Relaxed surfaces of GeF2 (P212121)

Miller indices refer to the conventional cell with roughly a = 4.6 Å, b = 5.1 Å, c = 8.2 Å. A slab's termination, or an adsorbate's site, needn't be the most stable one. Unless it was free, the lattice is the bulk crystal's, which may come from another functional.

A (100) slab (24 F and 12 Ge atoms), relaxed in r2SCAN+rVV10:
36
Lattice="5.1182 0 0 0 8.0196 0 0 0 27.2531" pbc="T T F"
Ge 5.026 1.201 7.013
F 1.169 2.389 7.679
F 3.034 4.309 7.977
F 0.466 7.918 8.144
F 3.743 1.745 8.346
Ge 2.502 6.943 9.135
Ge 2.543 3.109 9.175
F 1.273 5.701 9.843
F 4.636 3.688 10.16
F 2.06 0.13 10.458
F 3.83 6.184 10.553
Ge 0.056 0.974 11.397
Ge 5.055 4.994 11.37
F 1.222 2.23 12.175
F 3.038 4.214 12.341
F 0.472 7.764 12.705
F 3.78 1.716 12.837
Ge 2.616 2.964 13.627
Ge 2.502 6.974 13.627
F 1.338 5.726 14.416
F 4.647 3.754 14.548
F 2.08 0.204 14.913
F 3.896 6.239 15.078
Ge 0.063 0.984 15.884
Ge 5.062 4.984 15.856
F 1.289 2.175 16.701
F 3.059 4.14 16.795
F 0.483 7.698 17.093
F 3.845 1.692 17.411
Ge 2.616 2.933 18.118
Ge 2.575 7.119 18.079
F 1.375 5.755 18.907
F 4.652 3.908 19.11
F 2.085 0.299 19.276
F 3.949 6.398 19.574
Ge 0.092 5.211 20.241

A (101) slab (24 F and 12 Ge atoms), relaxed in r2SCAN+rVV10:
36
Lattice="5.1182 0 0 0 9.175 0 0 0 24.5813" pbc="T T F"
Ge 0 0.484 7.009
F 4.643 3.271 7.253
F 0.489 7.97 7.47
F 1.306 5.195 7.891
Ge 2.565 6.586 7.88
F 1.269 1.183 8.204
F 3.833 0.429 8.495
Ge 0.019 3.868 8.848
F 3.871 5.344 8.77
F 2.973 2.75 9.497
F 2.103 7.079 9.586
Ge 2.597 1.028 9.88
Ge 0.024 7.344 10.846
F 4.636 1.225 11.052
F 0.427 5.644 11.39
Ge 2.508 4.487 11.792
F 1.365 2.976 11.911
F 1.218 8.052 12.132
F 3.777 7.307 12.449
F 3.925 3.208 12.67
Ge 5.067 1.697 12.789
F 2.986 0.54 13.191
F 2.077 4.959 13.529
Ge 2.584 8.015 13.736
Ge 0.038 5.156 14.702
F 4.662 8.28 14.995
F 0.414 3.434 15.085
Ge 2.578 2.316 15.733
F 1.312 0.84 15.811
F 1.274 5.755 16.087
F 3.828 5.001 16.378
F 3.865 0.989 16.69
Ge 0.006 8.773 16.701
F 3.048 7.39 17.112
F 2.083 2.913 17.328
Ge 2.56 5.701 17.572

A (010) slab (24 F and 12 Ge atoms), relaxed in r2SCAN+rVV10:
36
Lattice="4.4572 0 0 0 8.0196 0 0 0 29.201" pbc="T T F"
Ge 0.991 7.2 7.182
F 2.38 0.379 7.467
F 1.917 5.9 8.066
F 4.068 2.298 8.351
F 0.205 7.763 8.864
Ge 3.239 1.101 9.35
Ge 3.417 4.893 9.598
F 2.068 3.715 9.95
F 2.601 6.187 10.728
F 0.372 1.655 10.905
F 4.244 4.167 11.479
Ge 1.094 2.924 12.027
Ge 1.168 6.976 12.045
F 2.438 0.195 12.504
F 1.899 5.731 13.271
F 4.1 2.292 13.396
F 0.197 7.807 14.104
Ge 3.357 0.991 14.568
Ge 3.329 5 14.633
F 2.032 3.797 15.097
F 2.586 6.302 15.805
F 0.329 1.722 15.93
F 4.248 4.204 16.697
Ge 1.061 2.967 17.156
Ge 1.135 6.934 17.174
F 2.442 0.157 17.722
F 1.856 5.664 18.296
F 4.085 2.177 18.473
F 0.161 7.725 19.251
Ge 3.268 0.883 19.603
Ge 3.447 5.11 19.851
F 2.023 3.753 20.337
F 2.618 6.308 20.85
F 0.311 1.89 21.135
F 4.306 4.389 21.734
Ge 1.237 3.19 22.019

A (011) slab (24 F and 12 Ge atoms), relaxed in r2SCAN+rVV10:
36
Lattice="4.4572 0 0 0 9.5137 0 0 0 25.7375" pbc="T T F"
Ge 3.493 8.292 7.229
F 2.563 0.34 7.335
F 4.105 5.329 7.444
F 2.471 3.187 7.829
Ge 1.02 2.064 8.118
F 2.152 7.43 8.164
Ge 3.275 4.853 8.931
F 4.298 8.721 9.022
F 0.239 3.54 9.294
F 1.785 1.473 9.729
F 0.416 6.308 9.962
Ge 1.171 7.941 10.209
Ge 3.267 1.6 11.303
F 2.538 3.303 11.586
F 4.105 8.168 11.71
F 2.392 5.958 12.088
F 1.955 0.835 12.351
Ge 1.101 4.678 12.358
F 4.184 2.042 13.386
Ge 3.329 7.713 13.379
F 0.163 6.433 13.649
F 1.876 4.223 14.027
F 0.31 9.088 14.152
Ge 1.039 1.278 14.435
Ge 3.399 4.45 15.528
F 2.644 6.083 15.775
F 4.013 1.404 16.009
F 2.468 8.851 16.444
F 2.069 3.67 16.716
Ge 1.046 7.538 16.806
Ge 3.248 0.813 17.62
F 4.381 4.961 17.573
F 0.242 9.203 17.908
F 1.876 7.062 18.294
F 0.335 2.537 18.402
Ge 1.265 4.099 18.508

A (102) slab (32 F and 16 Ge atoms), relaxed in r2SCAN+rVV10 with the first 16 atoms held:
48
Lattice="5.1182 0 0 0 11.9908 0 0 0 26.6415" pbc="T T F"
F 4.665 4.716 11.547
F 3.755 1.323 11.833
F 1.196 2.145 11.828
F 2.106 10.743 12.113
F 1.363 6.119 12.912
Ge 2.586 1.572 13.302
Ge 5.091 4.592 13.327
Ge 2.532 7.554 13.314
F 0.453 8.791 13.275
Ge 0.027 10.574 13.339
F 3.012 3.355 13.366
F 3.922 6.027 13.729
F 4.665 1.403 14.528
F 3.755 10 14.814
F 1.196 10.823 14.809
F 2.106 7.429 15.094
Ge 1.811 2.105 7.265
F 0.719 3.788 7.292
F 0.324 1.162 7.509
Ge 0.104 5.643 7.56
F 4.725 7.742 8.671
F 1.468 5.768 8.786
F 4.048 4.907 8.909
F 2.051 2.235 9.098
F 1.317 9.496 9.86
F 0.511 0.108 10.337
Ge 0.043 1.868 10.334
Ge 2.521 10.883 10.322
Ge 2.749 4.912 10.39
Ge 0.071 7.969 10.417
F 3.067 6.664 10.675
F 3.9 9.332 10.699
F 1.341 2.813 15.943
F 0.508 5.482 15.967
Ge 2.63 4.177 16.224
F 3.071 0.047 16.304
Ge 5.081 1.262 16.32
Ge 0.19 7.233 16.252
Ge 2.602 10.277 16.308
F 3.876 2.65 16.781
F 4.61 9.911 17.543
F 1.489 7.239 17.732
F 4.027 6.377 17.856
F 2.166 4.404 17.971
Ge 2.663 6.502 19.081
F 2.883 10.984 19.132
F 3.278 8.357 19.35
Ge 4.37 10.04 19.376

A (021) slab (40 F and 20 Ge atoms), relaxed in r2SCAN+rVV10 with the first 24 atoms held:
60
Lattice="4.4572 0 0 0 16.8361 0 0 0 27.2578" pbc="T T F"
Ge 1.123 0.593 11.826
F 2.406 1.904 11.855
F 4.15 4.14 12.096
F 4.28 14.645 12.211
F 0.308 12.038 12.262
Ge 3.334 7.133 12.425
Ge 1.105 13.593 12.994
F 2.051 6.081 13.208
F 2.536 8.688 13.157
F 1.921 16.586 13.323
F 0.177 1.986 13.564
Ge 3.352 3.297 13.593
Ge 1.123 9.789 14.264
F 2.406 11.1 14.293
F 4.15 13.336 14.534
F 4.28 7.005 14.649
F 0.308 4.398 14.7
Ge 3.334 16.329 14.863
Ge 1.105 5.953 15.432
F 2.536 1.048 15.595
F 2.051 15.277 15.646
F 1.921 8.946 15.761
F 0.177 11.182 16.002
Ge 3.352 12.493 16.031
F 2.419 0.401 7.054
Ge 1.008 16.037 7.146
F 4.186 2.436 7.256
Ge 3.566 5.391 7.794
F 2.556 6.805 8.276
F 1.949 15.029 8.369
F 2.282 4.237 8.474
F 0.26 0.222 8.599
Ge 3.289 1.706 8.585
F 2.499 9.533 9.432
Ge 1.054 8.419 9.507
F 4.362 5.371 9.65
F 4.038 11.845 9.662
F 0.419 2.791 9.913
Ge 3.363 14.687 10.081
Ge 1.193 4.297 10.616
F 2.544 16.272 10.742
F 2.033 13.699 10.836
F 1.877 7.427 10.903
F 0.3 9.606 10.966
Ge 3.321 10.969 11.026
Ge 1.079 2.202 16.906
F 2.538 3.489 16.972
F 4.134 5.639 16.975
F 4.336 16.225 17.025
F 0.362 13.707 17.145
Ge 3.46 8.901 17.32
Ge 1.29 15.247 17.617
F 2.67 10.366 17.933
F 1.797 1.224 18.208
F 2.067 7.758 18.225
Ge 3.349 4.737 18.43
F 0.308 3.555 18.485
F 4.353 8.78 19.389
F 0.408 6.22 19.59
Ge 1.297 7.757 20.013

A (110) slab (32 F and 16 Ge atoms), relaxed in r2SCAN+rVV10:
48
Lattice="6.7869 0 0 0 8.0196 0 0 0 27.3665" pbc="T T F"
Ge 3.319 0.544 7.025
F 1.118 0.437 7.143
Ge 6.726 7.038 7.058
F 5.422 0.191 7.635
F 3.083 7.169 8.219
F 3.325 1.793 8.332
F 0.219 6.56 8.882
F 0.839 3.926 9.004
F 4.821 4.185 9.456
Ge 0.298 1.296 10.281
Ge 3.692 3.074 10.321
Ge 0.387 5.079 10.265
F 2.363 5.633 10.301
Ge 3.739 6.973 10.333
F 5.113 1.818 10.562
F 2.509 0.213 10.765
F 0.699 2.517 11.591
F 6.653 8.015 11.646
F 4.517 4.023 12.193
F 3.635 6.505 12.488
F 2.028 4.465 13.142
F 6.162 5.988 13.319
Ge 0.61 7.355 13.463
Ge 4.056 5.103 13.637
Ge 4.065 1.093 13.73
Ge 0.724 3.345 13.904
F 1.959 1.978 14.048
F 6.093 0.455 14.225
F 4.487 2.495 14.878
F 3.604 0.013 15.174
F 1.468 4.005 15.72
F 0.636 6.526 15.775
F 5.613 4.223 16.602
F 3.009 5.828 16.805
Ge 4.382 2.963 17.034
Ge 4.429 7.084 17.046
Ge 0.948 1.069 17.102
F 5.758 1.623 17.066
Ge 1.037 5.306 17.085
F 3.301 0.175 17.91
F 0.496 7.936 18.363
F 1.115 2.55 18.484
F 4.796 5.802 19.035
F 5.038 3.16 19.147
F 2.699 4.2 19.731
F 0.217 4.447 20.224
Ge 1.395 3.028 20.309
Ge 4.803 4.554 20.341

A (112) slab (40 F and 20 Ge atoms), relaxed in r2SCAN+rVV10 with the first 22 atoms held:
60
Lattice="6.7869 0 0 -0.9327 10.4646 0 0 0 26.7665" pbc="T T F"
F 0.925 0.978 11.052
F 2.568 8.616 11.384
F 2.756 3.015 11.823
Ge 3.114 1.171 12.064
F 1.472 5.341 12.089
Ge 6.069 6.371 12.102
F 5.549 4.62 12.261
F 5.09 1.815 12.405
F 4.094 6.82 12.677
F -0.225 9.327 12.888
Ge 6.495 2.673 13.341
Ge 2.688 7.891 13.358
F 3.852 9.283 13.628
F -0.359 6.456 13.96
F 6.616 0.856 14.399
Ge -0.746 9.476 14.64
F 5.331 3.181 14.665
Ge 3.142 4.212 14.678
F 2.621 2.461 14.837
F 1.23 10.12 14.981
F 1.166 4.66 15.253
F 3.635 7.168 15.464
Ge 5.903 0.328 7.006
F 4.472 9.067 7.208
F 4.061 0.853 7.491
F 3.827 6.197 7.521
F 6.452 3.167 7.807
Ge 5.341 6.867 8.116
Ge 2.674 1.753 8.507
F 3.725 3.193 8.627
F 6.34 0.428 8.815
F 5.634 5.229 9.321
Ge 6.046 3.365 9.526
Ge 2.415 8.38 9.499
F 4.307 7.57 9.639
F 1.255 4.006 9.79
F 1.711 6.701 9.78
F 0.162 9.026 10.064
F 3.565 1.071 10.178
Ge 2.627 4.942 10.703
Ge 5.621 10.019 10.814
Ge 3.587 0.468 15.941
Ge -0.214 5.779 15.94
F 0.966 7.124 16.196
F 3.479 4.218 16.642
F 2.737 9.184 16.988
F 2.377 1.071 17.217
Ge 0.274 1.992 17.251
Ge 3.252 7.385 17.251
F 5.167 8.009 17.349
F 6.533 0.185 17.375
F 4.832 2.263 17.793
F 0.752 4.991 18.074
Ge 3.567 3.413 18.413
Ge -0.603 9.022 18.671
F 4.988 4.664 18.818
F 0.523 2.117 19.007
F -0.441 6.8 19.549
F 4.692 9.217 19.579
Ge -0.04 5.039 19.723

A (111) slab (32 F and 16 Ge atoms), relaxed in r2SCAN+rVV10 with the first 16 atoms held:
48
Lattice="6.7869 0 0 2.9271 8.6956 0 0 0 27.8047" pbc="T T F"
F 5.09 3.74 11.689
F 6.427 8.633 11.8
Ge 6.495 4.836 12.329
F 0.707 1.063 13.025
Ge 3.142 6.703 13.15
F 5.331 5.714 13.443
F 7.953 7.301 13.566
F 4.784 1.24 13.745
F 2.621 5.077 13.821
F 6.616 3.414 13.878
Ge 6.548 8.526 13.899
Ge 6.974 1.724 14.655
F 2.162 2.44 14.789
F 3.5 7.334 14.9
Ge 3.568 3.537 15.429
F 7.494 8.459 16.125
F 4.024 1.471 7.416
Ge 4.798 2.814 8.228
F 6.159 1.687 8.89
F 7.529 5.034 8.967
Ge 2.275 5.886 9.206
F 3.671 2.347 9.913
Ge 6.068 7.913 10.065
F 4.092 8.671 10.324
F 8.274 7.038 10.419
F 1.04 2.548 10.792
F 2.737 4.689 10.794
F 5.464 6.379 10.829
Ge 6.592 1.155 10.876
Ge 3.074 3 11.596
Ge 7.009 5.363 16.224
F 2.372 4.43 16.504
F 5.011 5.939 16.736
F 6.522 3.703 16.75
F 4.799 8.584 16.843
F 3.65 2.108 16.941
Ge 3.613 7.18 17.014
Ge 4.026 0.449 17.737
F 5.978 1.276 17.936
F 7.327 5.823 18.103
Ge 7.514 2.185 18.506
F 4.426 7.289 19.198
F 6.556 3.481 19.502
F 2.091 4.682 19.94
F 8.681 7.505 19.94
Ge 7.268 5.398 19.999
F 0.608 0.949 20.11
Ge 3.516 7.794 20.713

A (012) slab (32 F and 16 Ge atoms), relaxed in r2SCAN+rVV10:
48
Lattice="4.4572 0 0 0 13.0038 0 0 0 26.853" pbc="T T F"
F 0.157 10.364 7.11
F 3.707 0.656 7.613
F 2.614 8.756 8.279
Ge 0.736 1.017 8.526
F 2.522 5.8 8.485
Ge 3.638 10.809 8.506
Ge 1.066 7.904 8.721
Ge 3.436 4.326 8.93
F 0.793 12.247 9.096
F 0.377 9.601 9.549
F 2.085 3.798 10.092
F 4.07 1.412 10.181
F 4.236 5.322 10.459
F 1.773 7.61 10.496
F 2.475 12.614 11.381
F 2.501 9.978 11.604
Ge 1.114 4.932 11.835
Ge 3.231 8.216 11.817
Ge 3.196 1.517 11.887
Ge 1.115 11.423 11.927
F 0.295 3.329 12.119
F 0.121 0.594 12.653
F 2.013 7.829 13.121
F 4.05 5.692 13.171
F 4.241 9.384 13.732
F 1.821 11.522 13.682
F 2.35 3.615 14.2
F 2.523 0.881 14.734
Ge 3.344 5.79 14.926
Ge 0.967 2.693 14.966
Ge 1.003 8.998 15.036
Ge 3.343 12.281 15.018
F 0.273 7.235 15.249
F 0.246 4.599 15.472
F 4.002 9.604 16.357
F 2.007 11.892 16.394
F 1.842 2.798 16.672
F 4.313 0.412 16.761
F 2.605 7.612 17.304
F 3.021 4.966 17.757
Ge 1.208 12.887 17.923
Ge 3.295 9.31 18.132
Ge 2.965 3.193 18.327
Ge 1.409 6.404 18.347
F 0.293 11.413 18.369
F 0.385 8.458 18.575
F 1.478 3.554 19.24
F 2.386 6.85 19.744
